Relaxed structures from a DFT study of these cases:
- the reaction La(hfac)2* + F* + Hhfac(g) → La(hfac)3* + HF(g) at a top La atom (originally bonded to 9 F) on LaF3(0001)
- the etch reaction LaF3(s) + 3 Hhfac(g) → La(hfac)3(g) + 3 HF(g) of bulk LaF3 (P-3c1)
- a top La atom (originally bonded to 9 F) carrying 3 hfac (the surface has 3 F fewer) on LaF3(0001)
- a top La atom (originally bonded to 9 F) carrying 2 hfac (the surface has 2 F fewer) on LaF3(0001)
- the reaction La* + 3 F* + 3 Hhfac(g) → La vacancy + La(hfac)3(g) + 3 HF(g) at a top La atom (originally bonded to 9 F) on LaF3(0001)
- the reaction La* + 3 F* → La vacancy + LaF3(g) at a top La atom (originally bonded to 9 F) on LaF3(0001)
- the reaction La(hfac)3* → La vacancy + La(hfac)3(g) at a top La atom (originally bonded to 9 F) on LaF3(0001)

They can include metastable forms and reference structures, such as a clean host or a free molecule. Learned potentials proposed many of the starting structures, and made any amorphous part.

A slab (C15F96H3La27O6), relaxed in r2SCAN+rVV10 with the first 24 atoms held:
147
Lattice="12.3864 0 0 6.1932 10.727 0 0 0 30" pbc="T T F"
F 9.851 0.834 6.003
F 6.738 0.966 6.004
F 1.99 1.778 6.003
F 3.66 4.408 6.004
F 12.938 4.535 6
F 8.18 5.353 6.004
F 9.845 7.982 6
F 6.738 8.114 6.003
F 14.376 8.937 6
F 10.323 3.577 6.57
F 16.513 7.152 6.57
F 10.322 10.725 6.57
F 0 0 7.025
F 6.193 3.575 7.03
F 12.386 7.151 7.018
La 8.314 2.275 7.205
La 4.007 2.389 7.205
La 12.455 2.486 7.204
La 14.505 5.848 7.205
La 10.198 5.968 7.205
La 6.259 6.062 7.205
La 8.312 9.424 7.204
La 16.392 9.543 7.204
La 12.455 9.638 7.205
F 2.066 3.573 8.029
F 8.256 7.158 8.027
F 14.456 10.72 8.019
F 2.289 0.912 8.415
F 5.846 1.148 8.418
F 10.448 1.534 8.405
F 8.478 4.482 8.416
F 12.027 4.706 8.411
F 4.264 5.086 8.393
F 14.672 8.072 8.4
F 5.838 8.299 8.398
F 10.456 8.659 8.414
F 8.105 2.143 9.609
F 12.634 2.296 9.606
F 4.033 2.616 9.647
F 14.268 5.763 9.582
F 6.461 5.934 9.588
F 10.222 6.205 9.582
F 8.065 9.348 9.621
F 12.66 9.501 9.62
F 16.444 9.802 9.613
F 4.124 7.144 10.314
F 10.329 10.721 10.294
F 10.312 3.609 10.422
La 10.296 1.241 10.817
La 4.098 4.799 10.83
La 8.277 4.812 10.842
La 12.379 4.758 10.837
La 6.157 8.296 10.812
La 14.5 8.341 10.813
La 10.299 8.361 10.816
La 2.135 1.194 10.872
La 6.149 1.165 10.877
F 6.188 3.574 10.92
F 12.398 7.182 10.931
F 6.198 10.711 11.068
F 14.442 3.568 11.21
F 8.244 7.199 11.217
F 14.451 10.711 11.275
F 10.361 5.881 12.032
F 5.965 6.05 12.038
F 14.644 6.132 12.028
F 12.142 2.528 12.05
F 8.421 2.584 12.054
F 16.544 9.172 12.061
F 11.974 9.64 12.087
F 8.674 9.706 12.091
F 4.163 1.95 12.195
F 4.075 4.457 13.136
F 10.297 0.908 13.242
F 12.503 5.142 13.212
F 8.167 5.185 13.215
F 1.647 1.04 13.294
F 6.586 1.019 13.313
F 6.519 8.42 13.252
F 14.137 8.438 13.254
F 10.309 3.572 13.623
F 10.311 8.238 13.568
F 4.135 7.031 13.661
F 6.264 3.506 14.073
F 14.359 3.486 14.169
F 4.123 0.27 14.277
La 8.391 2.318 14.419
La 12.23 2.321 14.421
La 8.305 9.611 14.444
La 12.332 9.601 14.448
La 10.32 5.825 14.456
La 14.477 5.949 14.459
La 6.19 5.962 14.476
La 16.507 9.257 14.453
La 4.131 2.648 14.815
F 14.574 10.569 14.843
F 18.443 10.573 14.818
F 8.298 7.224 15.011
F 12.35 7.211 14.978
F 4.141 5.104 15.472
F 8.677 4.417 15.579
F 11.935 4.412 15.59
F 10.31 1.792 15.712
F 5.625 7.892 15.685
F 15.013 7.877 15.683
O 1.81 1.04 15.987
O 6.437 1.028 15.996
O 10.322 9.297 16.232
O 6.037 3.782 16.547
O 2.249 3.813 16.616
C 1.203 1.12 17.103
C 7.042 1.108 17.111
O 4.127 1.509 17.079
F 10.336 6.866 17.147
F 7.446 9.465 17.077
F 13.189 9.452 17.089
C 6.87 3.534 17.425
C 13.77 3.55 17.454
F 7.211 5.884 17.515
F 13.381 5.891 17.549
C 10.318 9.238 17.496
F 17.926 10.403 17.549
F 15.089 10.394 17.573
C 6.863 10.527 17.701
C 13.765 10.516 17.715
C 7.338 2.257 17.82
C 13.289 2.264 17.817
C 10.312 7.817 18.111
C 4.123 0.928 18.167
C 7.426 4.749 18.201
C 13.183 4.751 18.228
C 10.315 10.264 18.429
F 8.733 4.644 18.452
F 11.875 4.621 18.469
H 7.964 2.18 18.699
H 12.65 2.178 18.685
F 9.214 7.61 18.846
F 11.377 7.617 18.893
F 7.133 10.415 19
F 13.485 10.407 19.012
F 4.13 3.113 19.115
C 4.123 1.822 19.435
F 6.79 4.858 19.379
F 13.806 4.866 19.414
H 10.312 9.972 19.472
F 3.037 1.581 20.191
F 5.204 1.571 20.197

A slab (C15F96H3La27O6), relaxed in r2SCAN+rVV10 with the first 24 atoms held:
147
Lattice="12.3864 0 0 6.1932 10.727 0 0 0 30" pbc="T T F"
F 9.851 0.834 6.003
F 6.738 0.966 6.004
F 1.99 1.778 6.003
F 3.66 4.408 6.004
F 12.938 4.535 6
F 8.18 5.353 6.004
F 9.845 7.982 6
F 6.738 8.114 6.003
F 14.376 8.937 6
F 10.323 3.577 6.57
F 16.513 7.152 6.57
F 10.322 10.725 6.57
F 0 0 7.025
F 6.193 3.575 7.03
F 12.386 7.151 7.018
La 8.314 2.275 7.205
La 4.007 2.389 7.205
La 12.455 2.486 7.204
La 14.505 5.848 7.205
La 10.198 5.968 7.205
La 6.259 6.062 7.205
La 8.312 9.424 7.204
La 16.392 9.543 7.204
La 12.455 9.638 7.205
F 2.065 3.573 8.029
F 8.256 7.158 8.028
F 14.457 10.72 8.019
F 2.289 0.913 8.415
F 5.847 1.148 8.418
F 10.449 1.535 8.405
F 8.477 4.482 8.417
F 12.027 4.706 8.412
F 4.265 5.086 8.393
F 14.672 8.072 8.401
F 5.837 8.299 8.398
F 10.456 8.659 8.414
F 8.106 2.142 9.609
F 12.634 2.296 9.606
F 4.033 2.616 9.646
F 14.269 5.761 9.582
F 6.461 5.935 9.588
F 10.221 6.205 9.583
F 8.064 9.349 9.621
F 12.661 9.504 9.62
F 16.444 9.803 9.613
F 4.124 7.144 10.315
F 10.329 10.72 10.293
F 10.313 3.611 10.423
La 10.297 1.243 10.817
La 4.098 4.799 10.83
La 8.277 4.813 10.842
La 12.38 4.759 10.837
La 6.157 8.297 10.811
La 14.501 8.343 10.814
La 10.3 8.361 10.817
La 2.136 1.194 10.871
La 6.149 1.164 10.877
F 6.188 3.574 10.919
F 12.399 7.182 10.928
F 6.198 10.711 11.069
F 14.443 3.568 11.211
F 8.244 7.2 11.217
F 14.452 10.712 11.277
F 10.363 5.885 12.033
F 5.967 6.05 12.038
F 14.643 6.133 12.027
F 12.141 2.53 12.051
F 8.423 2.587 12.054
F 16.544 9.173 12.06
F 11.975 9.639 12.088
F 8.676 9.706 12.091
F 4.164 1.948 12.195
F 4.075 4.457 13.135
F 10.298 0.911 13.242
F 12.503 5.144 13.214
F 8.17 5.187 13.217
F 1.645 1.038 13.294
F 6.585 1.019 13.314
F 6.52 8.422 13.252
F 14.138 8.439 13.255
F 10.31 3.575 13.626
F 10.312 8.238 13.569
F 4.136 7.034 13.659
F 6.266 3.509 14.071
F 14.359 3.485 14.167
F 4.122 0.271 14.281
La 8.392 2.321 14.42
La 12.231 2.322 14.419
La 8.304 9.613 14.443
La 12.332 9.603 14.449
La 10.323 5.827 14.459
La 14.478 5.949 14.457
La 6.192 5.965 14.474
La 16.506 9.257 14.452
La 4.133 2.65 14.815
F 14.575 10.571 14.843
F 18.442 10.575 14.82
F 8.299 7.227 15.013
F 12.352 7.213 14.979
F 4.143 5.11 15.469
F 8.677 4.419 15.585
F 11.94 4.413 15.595
F 10.31 1.794 15.713
F 5.627 7.895 15.685
F 15.015 7.877 15.684
O 1.81 1.044 15.987
O 6.441 1.032 15.996
O 10.329 9.287 16.231
O 6.026 3.779 16.544
O 2.268 3.807 16.611
C 1.208 1.126 17.105
C 7.043 1.114 17.112
O 4.129 1.497 17.076
F 10.338 6.854 17.148
F 7.446 9.471 17.079
F 13.194 9.459 17.089
C 6.856 3.538 17.426
C 13.791 3.552 17.454
F 7.196 5.888 17.505
F 13.404 5.894 17.53
C 10.322 9.228 17.494
F 15.093 10.404 17.572
F 17.928 10.413 17.553
C 6.865 10.534 17.704
C 13.77 10.523 17.715
C 7.333 2.264 17.823
C 13.302 2.272 17.821
C 10.314 7.807 18.111
C 4.126 0.917 18.165
C 7.39 4.759 18.207
C 13.227 4.763 18.23
C 10.317 10.253 18.428
F 11.928 4.637 18.513
F 8.69 4.656 18.497
H 7.957 2.191 18.703
H 12.666 2.19 18.692
F 9.217 7.603 18.846
F 11.38 7.608 18.892
F 7.136 10.421 19.003
F 13.492 10.414 19.013
F 4.131 3.101 19.115
C 4.126 1.81 19.434
F 6.719 4.878 19.364
F 13.89 4.895 19.392
H 10.313 9.961 19.471
F 3.041 1.567 20.191
F 5.208 1.56 20.195

A slab (C15F96H3La27O6), relaxed in r2SCAN+rVV10 with the first 24 atoms held:
147
Lattice="12.3864 0 0 6.1932 10.727 0 0 0 30" pbc="T T F"
F 9.851 0.834 6.003
F 6.738 0.966 6.004
F 1.99 1.778 6.003
F 3.66 4.408 6.004
F 12.938 4.535 6
F 8.18 5.353 6.004
F 9.845 7.982 6
F 6.738 8.114 6.003
F 14.376 8.937 6
F 10.323 3.577 6.57
F 16.513 7.152 6.57
F 10.322 10.725 6.57
F 0 0 7.025
F 6.193 3.575 7.03
F 12.386 7.151 7.018
La 8.314 2.275 7.205
La 4.007 2.389 7.205
La 12.455 2.486 7.204
La 14.505 5.848 7.205
La 10.198 5.968 7.205
La 6.259 6.062 7.205
La 8.312 9.424 7.204
La 16.392 9.543 7.204
La 12.455 9.638 7.205
F 8.259 0.002 8.004
F 2.07 3.575 8.009
F 8.251 7.149 8.008
F 2.246 0.906 8.424
F 5.849 1.179 8.433
F 10.466 1.514 8.406
F 8.469 4.473 8.404
F 12.034 4.739 8.412
F 4.282 5.074 8.415
F 14.636 8.057 8.377
F 5.843 8.322 8.394
F 10.486 8.642 8.412
F 8.148 2.15 9.608
F 12.628 2.413 9.589
F 3.974 2.593 9.636
F 14.321 5.726 9.599
F 6.468 5.974 9.619
F 10.177 6.162 9.6
F 8.158 9.282 9.62
F 12.67 9.581 9.617
F 16.329 9.761 9.601
F 4.131 7.151 10.32
F 10.314 10.72 10.334
F 10.33 3.566 10.526
F 12.412 7.19 10.714
F 6.193 10.687 10.666
La 2.095 1.212 10.832
La 10.297 1.185 10.812
F 6.147 3.582 10.754
La 4.06 4.792 10.837
La 8.277 4.776 10.815
La 12.39 4.765 10.823
La 6.2 8.273 10.807
La 14.506 8.377 10.784
La 6.165 1.158 10.871
La 10.293 8.372 10.853
F 14.432 3.555 11.145
F 8.275 7.162 11.179
F 8.242 0.025 11.255
F 12.21 2.203 12.042
F 8.219 2.616 12.069
F 10.569 5.841 12.059
F 5.743 5.942 12.126
F 14.675 6.253 12.057
F 16.715 9.245 12.069
F 11.999 9.637 12.109
F 8.436 9.939 12.134
F 4.245 1.941 12.161
F 8.165 5.386 13.107
F 14.389 8.854 13.124
F 9.984 0.953 13.216
F 3.512 4.237 13.248
F 13.014 4.421 13.189
F 6.687 8.133 13.162
F 10.016 8.226 13.33
F 6.359 1.105 13.619
F 10.281 3.635 13.605
F 2.079 1.59 13.744
F 6.191 3.702 13.843
F 12.527 6.984 13.758
F 18.438 10.706 13.944
F 4.124 7.1 13.962
La 8.321 2.409 14.438
La 12.233 2.454 14.4
La 16.391 9.471 14.443
La 14.525 5.854 14.458
La 6.271 6.036 14.519
La 10.241 6.015 14.456
La 12.402 9.324 14.51
La 8.116 9.591 14.536
F 10.314 10.681 14.469
La 4.316 2.381 14.627
F 8.3 0.021 15.105
F 8.255 7.238 15.159
F 8.448 4.568 15.443
F 11.892 4.72 15.486
F 4.335 4.913 15.522
F 14.502 8.048 15.49
F 5.841 8.394 15.54
F 10.348 1.846 15.661
F 11.123 7.82 15.736
O 14.184 3.573 15.939
O 0.852 0.778 16.19
O 6.419 2.653 16.231
O 12.302 10.6 16.617
O 9.022 9.522 16.728
O 3.703 1.573 16.942
C 13.588 3.593 17.058
F 14.038 5.945 17.057
C 12.766 1.251 17.248
F 17.2 10.386 17.265
C 6.812 2.57 17.435
F 6.632 4.952 17.505
C 6.678 0.138 17.685
C 12.899 2.568 17.708
C 13.538 4.939 17.829
C 9.276 9.554 17.946
C 11.898 0.276 18.076
C 3.696 1.21 18.136
C 7.208 3.903 18.12
F 8.539 4.069 18.082
F 12.761 8.535 18.146
C 6.998 1.419 18.178
F 12.301 5.276 18.171
F 7.931 7.629 18.287
F 10.076 7.368 18.395
F 14.644 9.543 18.519
H 12.403 2.826 18.632
F 4.226 3.477 18.639
C 13.304 9.672 18.567
F 6.461 10.05 18.628
C 9.072 8.21 18.682
C 9.686 10.663 18.684
F 14.278 4.904 18.934
F 11.208 0.879 19.042
H 7.395 1.502 19.179
C 3.88 2.316 19.204
F 6.845 3.935 19.405
H 9.782 10.559 19.755
F 2.726 2.506 19.874
F 12.959 9.859 19.851
F 9.024 8.35 20.015
F 4.806 1.998 20.121

A slab (C15F96H3La27O6), relaxed in r2SCAN+rVV10 with the first 24 atoms held:
147
Lattice="12.3864 0 0 6.1932 10.727 0 0 0 30" pbc="T T F"
F 9.851 0.834 6.003
F 6.738 0.966 6.004
F 1.99 1.778 6.003
F 3.66 4.408 6.004
F 12.938 4.535 6
F 8.18 5.353 6.004
F 9.845 7.982 6
F 6.738 8.114 6.003
F 14.376 8.937 6
F 10.323 3.577 6.57
F 16.513 7.152 6.57
F 10.322 10.725 6.57
F 0 0 7.025
F 6.193 3.575 7.03
F 12.386 7.151 7.018
La 8.314 2.275 7.205
La 4.007 2.389 7.205
La 12.455 2.486 7.204
La 14.505 5.848 7.205
La 10.198 5.968 7.205
La 6.259 6.062 7.205
La 8.312 9.424 7.204
La 16.392 9.543 7.204
La 12.455 9.638 7.205
F 8.259 0.002 8.003
F 2.07 3.575 8.01
F 8.25 7.149 8.009
F 2.244 0.906 8.425
F 5.849 1.179 8.433
F 10.466 1.514 8.407
F 8.468 4.472 8.405
F 12.034 4.74 8.412
F 4.282 5.074 8.416
F 14.635 8.057 8.377
F 5.843 8.322 8.395
F 10.487 8.64 8.412
F 8.147 2.15 9.61
F 12.627 2.416 9.589
F 3.977 2.593 9.637
F 14.321 5.728 9.599
F 6.468 5.973 9.622
F 10.176 6.161 9.601
F 8.16 9.278 9.62
F 12.67 9.583 9.618
F 16.327 9.76 9.601
F 4.132 7.153 10.322
F 10.313 10.721 10.334
F 10.331 3.565 10.53
F 12.41 7.19 10.71
F 6.194 10.686 10.66
La 2.094 1.214 10.833
La 10.297 1.183 10.814
F 6.147 3.582 10.761
La 4.061 4.793 10.837
La 8.278 4.775 10.816
La 12.39 4.766 10.821
La 6.201 8.273 10.808
La 14.504 8.377 10.783
La 6.164 1.158 10.871
La 10.291 8.373 10.852
F 14.433 3.556 11.143
F 8.274 7.16 11.183
F 8.242 0.025 11.257
F 12.215 2.195 12.042
F 8.224 2.616 12.07
F 10.567 5.841 12.059
F 5.74 5.942 12.13
F 14.674 6.253 12.058
F 16.717 9.249 12.07
F 11.998 9.635 12.107
F 8.432 9.938 12.132
F 4.244 1.939 12.162
F 8.163 5.381 13.11
F 14.392 8.855 13.123
F 9.99 0.955 13.22
F 13.017 4.416 13.184
F 6.682 8.135 13.165
F 3.51 4.237 13.251
F 10.011 8.227 13.331
F 6.361 1.103 13.619
F 10.287 3.638 13.606
F 2.08 1.586 13.747
F 12.525 6.987 13.746
F 6.194 3.7 13.851
F 4.119 7.097 13.967
F 18.438 10.704 13.951
La 8.325 2.409 14.439
La 12.236 2.454 14.4
La 16.392 9.467 14.443
La 14.516 5.851 14.458
La 6.267 6.037 14.52
La 10.242 6.016 14.456
La 12.405 9.326 14.507
La 8.118 9.59 14.535
F 10.315 10.681 14.471
La 4.317 2.38 14.629
F 8.305 0.02 15.107
F 8.254 7.238 15.16
F 8.461 4.565 15.447
F 11.913 4.735 15.476
F 4.339 4.909 15.527
F 14.492 8.044 15.489
F 5.836 8.389 15.544
F 10.35 1.857 15.666
F 11.127 7.819 15.732
O 14.186 3.567 15.942
O 0.851 0.775 16.197
O 6.427 2.64 16.234
O 12.306 10.588 16.62
O 9.023 9.519 16.729
O 3.707 1.569 16.942
C 13.59 3.59 17.06
F 14.074 5.935 17.07
C 12.761 1.251 17.251
F 17.195 10.385 17.265
C 6.819 2.557 17.438
F 6.641 4.939 17.509
C 6.68 0.126 17.689
C 12.896 2.568 17.71
C 13.545 4.936 17.832
C 9.274 9.551 17.947
C 11.887 0.28 18.078
C 3.698 1.206 18.137
C 7.218 3.889 18.122
F 8.549 4.054 18.081
F 12.305 5.289 18.149
C 7.001 1.406 18.183
F 12.747 8.525 18.16
F 7.911 7.644 18.303
F 10.053 7.353 18.371
F 14.641 9.519 18.513
H 12.399 2.83 18.633
F 4.227 3.474 18.64
C 13.302 9.659 18.572
F 6.448 10.059 18.641
C 9.066 8.207 18.681
C 9.686 10.66 18.685
F 11.189 0.888 19.036
F 14.261 4.891 18.951
H 7.396 1.489 19.185
C 3.882 2.313 19.205
F 6.857 3.921 19.408
H 9.781 10.556 19.756
F 2.728 2.501 19.876
F 12.97 9.853 19.858
F 9.044 8.341 20.015
F 4.809 1.995 20.121

A molecule (C15F18H3LaO6), relaxed in r2SCAN+rVV10:
43
C15F18H3LaO6
La -0.005 -0.005 0.006
O -1.465 0.208 -1.9
C -1.482 -0.172 -3.099
C -2.727 0.284 -3.879
F -2.722 -0.129 -5.153
F -2.803 1.62 -3.876
F -3.83 -0.198 -3.292
C -0.518 -0.938 -3.753
C 0.625 -1.38 -3.087
C 1.658 -2.22 -3.856
F 2.842 -1.593 -3.854
F 1.307 -2.437 -5.129
F 1.815 -3.407 -3.26
O 0.932 -1.168 -1.886
H -0.658 -1.194 -4.79
O -0.648 -2.021 1.161
C -1.458 -2.351 2.064
C -1.432 -3.851 2.406
F -2.299 -4.178 3.373
F -1.735 -4.569 1.317
F -0.207 -4.204 2.811
C -2.341 -1.517 2.749
C -2.405 -0.152 2.471
C -3.392 0.725 3.26
F -2.721 1.677 3.921
F -4.107 0.028 4.151
F -4.244 1.322 2.42
O -1.727 0.482 1.622
H -2.984 -1.933 3.506
O 0.781 2.271 -0.13
C 1.777 2.93 0.263
C 1.744 4.412 -0.147
F 2.81 5.096 0.288
F 0.646 4.997 0.346
F 1.705 4.512 -1.482
C 2.861 2.457 1.002
C 2.938 1.121 1.392
C 4.152 0.652 2.211
F 5.028 1.636 2.451
F 4.793 -0.324 1.559
F 3.742 0.166 3.39
O 2.103 0.211 1.152
H 3.652 3.135 1.275
